Relaxed structures: P63/mmc Cr2AlC(10-10) on Fm-3m TiN(100)

3 cells of Cr2AlC(10-10) on 12 of TiN(100), with [1-210] along [010]; the film is strained by +0.8% and −0.1% in the plane and +0.2% along its normal. The learned potential PET-MAD placed the film on the substrate, for up to three pairs of terminations. DFT then relaxed up to 6 Å on each side of the interface, with the rest of the substrate held and the rest of the film rigid, and the same atoms of each slab alone.

The interface (30 Al, 30 C, 60 Cr, 72 N and 72 Ti atoms), relaxed in r2SCAN+rVV10:
264
Lattice="-5.9858 5.9858 0 -8.9787 -8.9787 0 0 0 38.4" pbc="T T F"
N -8.977 -5.986 6.883
N -11.97 -2.993 6.883
N -8.977 -2.993 6.883
N -5.984 -2.993 6.883
N -11.97 0 6.883
N -8.977 0 6.883
N -5.984 0 6.883
N -2.992 0 6.883
N -8.977 2.992 6.883
N -5.984 2.992 6.883
N -2.991 2.993 6.883
N -5.984 5.985 6.883
Ti -10.475 -4.492 7.066
Ti -7.482 -4.492 7.066
Ti -13.468 -1.499 7.066
Ti -10.475 -1.499 7.066
Ti -7.482 -1.499 7.066
Ti -4.489 -1.499 7.066
Ti -10.475 1.494 7.066
Ti -7.482 1.494 7.066
Ti -4.489 1.494 7.066
Ti -1.496 1.494 7.066
Ti -7.482 4.487 7.066
Ti -4.489 4.487 7.066
N -10.475 -4.491 9.046
N -7.482 -4.491 9.046
N -13.468 -1.498 9.046
N -10.475 -1.498 9.046
N -7.482 -1.498 9.046
N -4.49 -1.498 9.046
N -10.475 1.495 9.046
N -7.482 1.495 9.046
N -4.49 1.495 9.046
N -1.497 1.495 9.046
N -7.483 4.488 9.046
N -4.49 4.488 9.046
Ti -8.981 -5.988 9.067
Ti -5.988 -5.988 9.067
Ti -11.974 -2.995 9.067
Ti -8.981 -2.995 9.067
Ti -5.988 -2.995 9.067
Ti -2.995 -2.995 9.067
Ti -8.981 -0.002 9.067
Ti -5.988 -0.002 9.067
Ti -2.995 -0.002 9.067
Ti -0.002 -0.002 9.067
Ti -5.988 2.991 9.067
Ti -2.995 2.991 9.067
Ti -7.485 -7.482 11.147
Ti -10.478 -4.49 11.147
Ti -7.485 -4.49 11.147
Ti -4.492 -4.49 11.147
Ti -10.478 -1.497 11.147
Ti -7.485 -1.497 11.147
Ti -4.492 -1.497 11.147
Ti -1.499 -1.497 11.147
Ti -7.485 1.496 11.147
Ti -4.492 1.496 11.147
Ti -1.499 1.496 11.147
Ti -4.492 4.489 11.147
N -8.979 -5.987 11.176
N -5.986 -5.987 11.176
N -11.972 -2.994 11.176
N -8.979 -2.994 11.176
N -5.986 -2.994 11.176
N -2.993 -2.994 11.176
N -8.979 -0.001 11.176
N -5.986 -0.001 11.176
N -2.993 -0.001 11.176
N 0 -0.001 11.176
N -5.986 2.992 11.176
N -2.993 2.992 11.176
N -7.484 -7.483 13.277
Ti -11.962 -5.975 13.325
Ti -8.975 -5.992 13.327
Ti -5.981 -5.98 13.266
N -10.477 -4.49 13.273
N -7.481 -4.494 13.266
N -4.495 -4.494 13.262
Ti -11.979 -2.988 13.327
Ti -8.992 -3.005 13.325
Ti -6.003 -2.993 13.284
Ti -2.995 -2.994 13.294
N -10.481 -1.494 13.266
N -7.491 -1.504 13.287
N -4.488 -1.5 13.251
N -1.494 -1.493 13.262
Ti -8.98 -0.016 13.284
Ti -5.988 -0.001 13.3
Ti -2.996 0.014 13.284
Ti -0.009 -0.007 13.266
N -7.487 1.498 13.251
N -4.485 1.502 13.286
N -1.494 1.493 13.266
Ti -5.973 2.991 13.284
N -4.494 4.492 13.266
N -5.988 -0.001 15.338
N -8.969 -8.968 15.402
Ti -10.425 -7.519 15.39
Ti -7.484 -7.483 15.429
N -8.978 -5.989 15.447
N -5.999 -5.998 15.401
Ti -10.477 -4.49 15.407
Ti -7.448 -4.542 15.39
Ti -4.514 -4.513 15.411
Ti -13.506 -4.438 15.39
N -11.975 -2.992 15.447
N -5.997 -3.006 15.414
N -2.995 -2.994 15.413
Ti -10.529 -1.461 15.39
Ti -7.504 -1.517 15.433
Ti -4.471 -1.517 15.366
Ti -1.476 -1.475 15.41
N -8.993 -0.01 15.414
N -2.983 0.008 15.414
Ti -7.504 1.516 15.366
Ti -4.472 1.515 15.433
N -5.979 3.004 15.414
N -11.964 -5.977 15.463
N -8.99 -3.004 15.464
Ti -5.987 -0.001 17.316
N -4.519 -1.469 17.389
N -7.455 1.467 17.39
N -10.441 -7.472 17.511
Ti -8.946 -6.021 17.458
Ti -11.925 -5.938 17.49
N -13.459 -4.454 17.511
N -7.494 -4.527 17.511
N -4.533 -4.532 17.452
Ti -12.007 -2.959 17.458
Ti -9.029 -3.042 17.491
Ti -6.056 -3.05 17.518
Ti -2.994 -2.993 17.484
N -10.514 -1.507 17.511
N -1.458 -1.457 17.454
Ti -9.036 -0.07 17.518
Ti -2.939 0.068 17.516
Ti -5.919 3.047 17.516
N -7.484 -7.483 17.574
N -10.477 -4.49 17.57
N -7.511 -1.524 17.587
N -4.464 1.522 17.586
Ti -5.927 -5.926 17.986
Ti -0.061 -0.061 17.98
Al -4.747 -1.241 19.296
Al -7.226 1.239 19.296
Cr -7.476 -1.491 19.597
Cr -4.499 1.486 19.596
Cr -5.44 -3.603 20.006
Al -2.995 -2.996 20.004
Cr -2.382 -0.551 20.006
C -0.427 -0.428 20.05
Cr -9.587 0.545 20.007
Cr -6.537 3.603 20.007
C -5.555 -5.556 20.059
C -7.291 -3.276 20.389
C -9.261 -1.306 20.389
C -2.715 1.3 20.389
C -4.685 3.27 20.389
Cr -6.968 -4.993 21.321
Cr -8.95 -2.965 21.273
Cr -10.978 -0.983 21.321
Cr -0.999 0.974 21.321
Cr -3.027 2.958 21.273
Cr -5.011 4.987 21.321
Al -5.989 -0.004 21.383
Al -4.115 -1.879 21.789
Al -7.864 1.87 21.789
Al -9.478 -5.494 21.911
Al -11.479 -3.493 21.912
Al -7.485 -7.485 22.009
Cr -6.523 -2.514 22.128
Cr -8.499 -0.538 22.128
Cr -3.479 0.53 22.126
Cr -5.455 2.507 22.126
Cr -4.458 -4.459 22.19
Cr -1.537 -1.538 22.192
C -6.261 -4.266 22.936
C -8.277 -2.292 22.927
C -10.252 -0.276 22.936
C -1.727 0.268 22.935
C -3.701 2.284 22.926
C -5.717 4.258 22.935
Cr -8.971 -8.971 23.774
Cr -10.953 -6.963 23.779
Cr -12.948 -4.967 23.779
Cr -8.009 -4.02 23.779
Cr -10.005 -2.024 23.779
Cr -11.986 -0.016 23.775
Al -2.997 -2.998 23.911
Al -5.052 -0.942 23.911
Al -6.927 0.934 23.911
Al -8.481 -6.491 24.516
Al -10.478 -4.493 24.514
Al -12.476 -2.496 24.516
Cr -5.492 -3.484 24.566
Cr -7.499 -1.514 24.571
Cr -2.509 -0.502 24.566
Cr -9.469 0.493 24.567
Cr -4.48 1.505 24.57
Cr -6.487 3.476 24.566
C -5.241 -5.242 25.398
C -7.237 -3.247 25.398
C -9.232 -1.252 25.398
C -0.752 -0.752 25.398
C -2.748 1.243 25.398
C -4.743 3.238 25.398
Cr -9.972 -7.974 26.19
Cr -11.967 -5.978 26.19
Cr -6.993 -5.003 26.194
Cr -13.962 -3.983 26.19
Cr -8.988 -3.008 26.194
Al -3.994 -1.999 26.226
Cr -10.983 -1.013 26.194
Al -5.99 -0.004 26.226
Al -7.985 1.992 26.226
Al -7.485 -7.486 26.973
Al -9.481 -5.491 26.973
Cr -4.465 -4.463 26.996
Al -11.476 -3.495 26.973
Cr -6.46 -2.468 26.996
Cr -8.455 -0.473 26.996
Cr -3.521 0.465 26.995
Cr -5.516 2.46 26.995
Cr -7.512 4.456 26.995
C -6.216 -4.221 27.814
C -8.211 -2.226 27.814
C -10.207 -0.23 27.814
C -1.772 0.221 27.814
C -3.767 2.216 27.814
C -5.762 4.211 27.814
Cr -7.98 -3.991 28.626
Cr -9.976 -1.996 28.626
Cr -11.971 0 28.626
Cr -1.998 1.991 28.623
Cr -3.993 3.986 28.623
Cr -5.989 5.981 28.623
Al -4.988 -1.002 28.775
Al -6.983 0.994 28.775
Al -8.979 2.989 28.775
Al -8.481 -6.486 29.344
Al -10.476 -4.491 29.344
Al -12.471 -2.495 29.344
Cr -5.517 -3.523 29.414
Cr -7.512 -1.528 29.414
Cr -2.463 -0.474 29.415
Cr -9.508 0.468 29.414
Cr -4.458 1.521 29.415
Cr -6.454 3.517 29.415
C -7.178 -3.19 30.361
C -9.174 -1.195 30.361
C -11.169 0.801 30.361
C -2.795 1.191 30.361
C -4.791 3.186 30.361
C -6.786 5.181 30.361
Cr -9.925 -7.933 30.806
Cr -11.921 -5.938 30.806
Cr -7.033 -5.042 30.803
Cr -13.916 -3.943 30.806
Cr -9.028 -3.046 30.803
Cr -11.024 -1.051 30.803
Al -9.476 -5.488 31.694
Al -11.471 -3.493 31.694
Al -13.466 -1.497 31.694

The strained slab of P63/mmc Cr2AlC(10-10) alone (30 Al, 30 C and 60 Cr atoms), relaxed in r2SCAN+rVV10:
120
Lattice="-5.9858 5.9858 0 -8.9787 -8.9787 0 0 0 25.92" pbc="T T F"
Al -3 -2.991 6.561
Al -4.995 -0.996 6.561
Al -6.99 0.999 6.561
Cr -5.415 -3.411 7.519
Cr -7.411 -1.416 7.519
Cr -2.58 -0.576 7.519
Cr -9.406 0.579 7.519
Cr -4.575 1.419 7.519
Cr -6.571 3.414 7.519
C -5.269 -5.26 7.959
C -7.264 -3.265 7.959
C -9.259 -1.27 7.959
C -0.731 -0.723 7.959
C -2.726 1.273 7.959
C -4.722 3.268 7.959
Cr -6.942 -4.939 8.896
Cr -8.938 -2.944 8.896
Cr -10.933 -0.948 8.896
Cr -1.053 0.951 8.896
Cr -3.048 2.946 8.896
Cr -5.043 4.942 8.896
Al -3.998 -1.994 9.028
Al -5.994 0.001 9.028
Al -7.989 1.997 9.028
Al -7.489 -7.481 9.51
Al -9.485 -5.486 9.51
Al -11.48 -3.49 9.51
Cr -4.493 -4.484 9.739
Cr -6.488 -2.489 9.739
Cr -1.508 -1.499 9.739
Cr -8.483 -0.494 9.739
Cr -3.503 0.496 9.738
Cr -5.498 2.492 9.739
C -6.271 -4.268 10.523
C -8.267 -2.272 10.523
C -10.262 -0.277 10.523
C -1.725 0.279 10.522
C -3.72 2.275 10.522
C -5.716 4.27 10.522
Cr -8.961 -8.952 11.353
Cr -10.956 -6.956 11.353
Cr -6.019 -6.01 11.354
Cr -12.951 -4.961 11.353
Cr -8.014 -4.015 11.354
Al -3.001 -2.992 11.388
Cr -10.009 -2.02 11.354
Al -4.996 -0.996 11.388
Al -6.991 0.999 11.388
Al -8.487 -6.483 12.086
Al -10.483 -4.488 12.086
Cr -5.489 -3.485 12.147
Al -12.478 -2.493 12.086
Cr -7.484 -1.49 12.147
Cr -2.507 -0.504 12.146
Cr -9.48 0.506 12.147
Cr -4.503 1.492 12.146
Cr -6.498 3.487 12.146
C -5.246 -5.237 12.965
C -7.241 -3.242 12.965
C -9.236 -1.246 12.965
C -0.757 -0.747 12.964
C -2.752 1.248 12.964
C -4.747 3.243 12.964
Cr -9.976 -7.968 13.757
Cr -11.972 -5.973 13.757
Cr -6.997 -4.998 13.76
Cr -13.967 -3.978 13.757
Cr -8.992 -3.003 13.76
Al -3.999 -1.994 13.793
Cr -10.987 -1.008 13.76
Al -5.994 0.002 13.793
Al -7.989 1.997 13.793
Al -7.49 -7.481 14.54
Al -9.485 -5.485 14.54
Al -11.48 -3.49 14.54
Cr -4.469 -4.458 14.562
Cr -6.464 -2.463 14.562
Cr -1.53 -1.525 14.562
Cr -8.46 -0.468 14.562
Cr -3.526 0.47 14.562
Cr -5.521 2.466 14.562
C -6.221 -4.216 15.381
C -8.216 -2.221 15.381
C -10.211 -0.225 15.381
C -1.776 0.226 15.38
C -3.771 2.221 15.38
C -5.767 4.217 15.38
Cr -5.989 -5.981 16.192
Cr -7.985 -3.986 16.192
Cr -9.98 -1.991 16.192
Cr -0.007 0.001 16.189
Cr -2.002 1.996 16.189
Cr -3.998 3.991 16.189
Al -2.997 -2.992 16.342
Al -4.992 -0.996 16.342
Al -6.988 0.999 16.342
Al -8.485 -6.481 16.911
Al -10.48 -4.486 16.911
Al -12.476 -2.49 16.911
Cr -5.521 -3.518 16.98
Cr -7.517 -1.523 16.98
Cr -2.467 -0.469 16.981
Cr -9.512 0.473 16.98
Cr -4.463 1.527 16.981
Cr -6.458 3.522 16.981
C -5.188 -5.18 17.927
C -7.183 -3.185 17.927
C -9.178 -1.189 17.927
C -0.804 -0.799 17.928
C -2.8 1.196 17.928
C -4.795 3.191 17.928
Cr -9.93 -7.928 18.372
Cr -11.925 -5.933 18.372
Cr -7.037 -5.036 18.369
Cr -13.92 -3.937 18.372
Cr -9.033 -3.041 18.369
Cr -11.028 -1.046 18.369
Al -7.485 -7.478 19.26
Al -9.48 -5.483 19.26
Al -11.475 -3.487 19.26
